Relaxed crystal structures

ZrB (R-3m), relaxed in r2SCAN:
{"group": "R-3m", "cell": {"a": 3.192, "c": 18.924}, "sites": [["Zr", "6c", 0, 0, 0.091], ["B", "6c", 0, 0, 0.3336]]}
